Relaxed structures from a DFT study of AlH(CH3)2 adsorbed on Al-terminated Al3Ta(110)

They can include metastable forms and reference structures, such as a clean host or a free molecule. Learned potentials proposed many of the starting structures, and made any amorphous part.

A slab (Al67C2H7Ta18), relaxed in rev-vdW-DF2 with the first 48 atoms held:
94
Lattice="10.8783 0 0 -2.7196 12.8247 0 0 0 25" pbc="T T F"
Al 1.36 2.138 6
Al 4.079 2.138 6
Al 6.799 2.138 6
Al 9.518 2.138 6
Al -1.36 6.412 6
Al 1.36 6.412 6
Al 4.079 6.412 6
Al 6.799 6.412 6
Al -1.36 10.687 6
Al 1.36 10.687 6
Al 4.079 10.687 6
Al 6.799 10.687 6
Al 0 0 7.36
Ta 2.72 0 7.36
Al 5.439 0 7.36
Ta 8.159 0 7.36
Ta 0 4.275 7.36
Al 2.72 4.275 7.36
Ta 5.439 4.275 7.36
Al 8.159 4.275 7.36
Al 0 8.55 7.36
Ta 2.72 8.55 7.36
Al 5.439 8.55 7.36
Ta 8.159 8.55 7.36
Al 1.36 2.138 8.72
Al 4.079 2.138 8.72
Al 6.799 2.138 8.72
Al 9.518 2.138 8.72
Al -1.36 6.412 8.72
Al 1.36 6.412 8.72
Al 4.079 6.412 8.72
Al 6.799 6.412 8.72
Al -1.36 10.687 8.72
Al 1.36 10.687 8.72
Al 4.079 10.687 8.72
Al 6.799 10.687 8.72
Ta 0 0 10.079
Al 2.72 0 10.079
Ta 5.439 0 10.079
Al 8.159 0 10.079
Al 0 4.275 10.079
Ta 2.72 4.275 10.079
Al 5.439 4.275 10.079
Ta 8.159 4.275 10.079
Ta 0 8.55 10.079
Al 2.72 8.55 10.079
Ta 5.439 8.55 10.079
Al 8.159 8.55 10.079
Al 1.358 2.134 11.403
Al 4.081 2.134 11.399
Al 6.799 2.139 11.414
Al 9.52 2.139 11.416
Al -1.359 6.414 11.415
Al 1.358 6.415 11.416
Al 4.08 6.407 11.411
Al 6.798 6.407 11.411
Al -1.357 10.694 11.435
Al 1.359 10.694 11.42
Al 4.078 10.682 11.399
Al 6.801 10.682 11.39
Ta 8.161 0.002 12.778
Ta -0.001 4.28 12.795
Ta 5.439 4.273 12.789
Ta 2.729 8.552 12.777
Ta 8.15 8.556 12.779
Ta -0.003 12.816 12.818
Al 2.719 4.284 13.018
Al 8.158 4.276 13.01
Al 5.438 8.528 12.983
Al -0.002 8.59 13.036
Al 2.726 12.803 12.992
Al 8.152 12.803 12.988
Al 1.348 2.14 14.021
Al 4.091 2.141 14.013
Al 4.076 6.418 14.05
Al 6.801 6.419 14.047
Al 4.114 10.671 14.02
Al 6.766 10.668 13.999
Al 6.8 2.134 14.052
Al 9.515 2.134 14.054
Al -1.361 6.423 14.051
Al 1.361 6.424 14.053
Al 1.449 10.645 14.124
Al -1.428 10.661 14.175
Al 0.034 12.318 15.59
H 1.284 11.044 15.799
H -1.767 9.807 16.297
C -1.443 10.861 16.358
H -2.317 11.447 16.687
H 3.846 1.328 17.041
C 2.977 0.661 17.165
H -0.715 10.839 17.189
H 2.091 1.305 17.299
H 3.123 0.091 18.096

A slab (Al67C2H7Ta18), relaxed in rev-vdW-DF2 with the first 48 atoms held:
94
Lattice="10.8783 0 0 -2.7196 12.8247 0 0 0 25" pbc="T T F"
Al 1.36 2.138 6
Al 4.079 2.138 6
Al 6.799 2.138 6
Al 9.518 2.138 6
Al -1.36 6.412 6
Al 1.36 6.412 6
Al 4.079 6.412 6
Al 6.799 6.412 6
Al -1.36 10.687 6
Al 1.36 10.687 6
Al 4.079 10.687 6
Al 6.799 10.687 6
Al 0 0 7.36
Ta 2.72 0 7.36
Al 5.439 0 7.36
Ta 8.159 0 7.36
Ta 0 4.275 7.36
Al 2.72 4.275 7.36
Ta 5.439 4.275 7.36
Al 8.159 4.275 7.36
Al 0 8.55 7.36
Ta 2.72 8.55 7.36
Al 5.439 8.55 7.36
Ta 8.159 8.55 7.36
Al 1.36 2.138 8.72
Al 4.079 2.138 8.72
Al 6.799 2.138 8.72
Al 9.518 2.138 8.72
Al -1.36 6.412 8.72
Al 1.36 6.412 8.72
Al 4.079 6.412 8.72
Al 6.799 6.412 8.72
Al -1.36 10.687 8.72
Al 1.36 10.687 8.72
Al 4.079 10.687 8.72
Al 6.799 10.687 8.72
Ta 0 0 10.079
Al 2.72 0 10.079
Ta 5.439 0 10.079
Al 8.159 0 10.079
Al 0 4.275 10.079
Ta 2.72 4.275 10.079
Al 5.439 4.275 10.079
Ta 8.159 4.275 10.079
Ta 0 8.55 10.079
Al 2.72 8.55 10.079
Ta 5.439 8.55 10.079
Al 8.159 8.55 10.079
Al 1.358 2.144 11.419
Al 4.075 2.132 11.419
Al 6.796 2.133 11.412
Al 9.517 2.14 11.414
Al -1.356 6.407 11.391
Al 4.078 6.414 11.384
Al 6.8 6.409 11.411
Al -1.355 10.692 11.401
Al 1.359 10.683 11.443
Al 4.077 10.685 11.389
Al 6.801 10.691 11.409
Al 1.361 6.415 11.456
Ta 8.155 0.003 12.79
Ta -0.012 4.293 12.795
Ta 5.435 4.269 12.79
Ta 2.746 8.546 12.77
Ta 8.166 8.551 12.776
Ta -0.011 12.812 12.8
Al 10.871 0.01 13.003
Al 8.148 4.264 12.993
Al 0.017 8.545 12.97
Al 5.465 8.552 12.963
Al 2.707 4.302 13.057
Al 2.71 12.806 13.05
Al 4.113 6.419 13.98
Al 6.8 6.414 14.049
Al 9.489 6.401 13.998
Al -1.387 10.691 14.023
Al 4.101 10.681 13.991
Al 6.799 10.686 14.047
Al 1.359 2.138 14.059
Al 4.069 2.131 14.057
Al 6.795 2.133 14.052
Al 9.525 2.152 14.052
Al 1.341 6.433 14.24
Al 1.327 10.673 14.192
Al 2.427 8.564 15.509
H 1.332 9.986 15.816
H 0.538 6.01 16.38
C 1.276 6.831 16.384
H 0.737 7.634 16.924
H 2.107 6.484 17.017
H 4.459 7.994 17.015
C 3.68 8.774 17.025
H 4.196 9.748 16.989
H 3.158 8.716 17.994
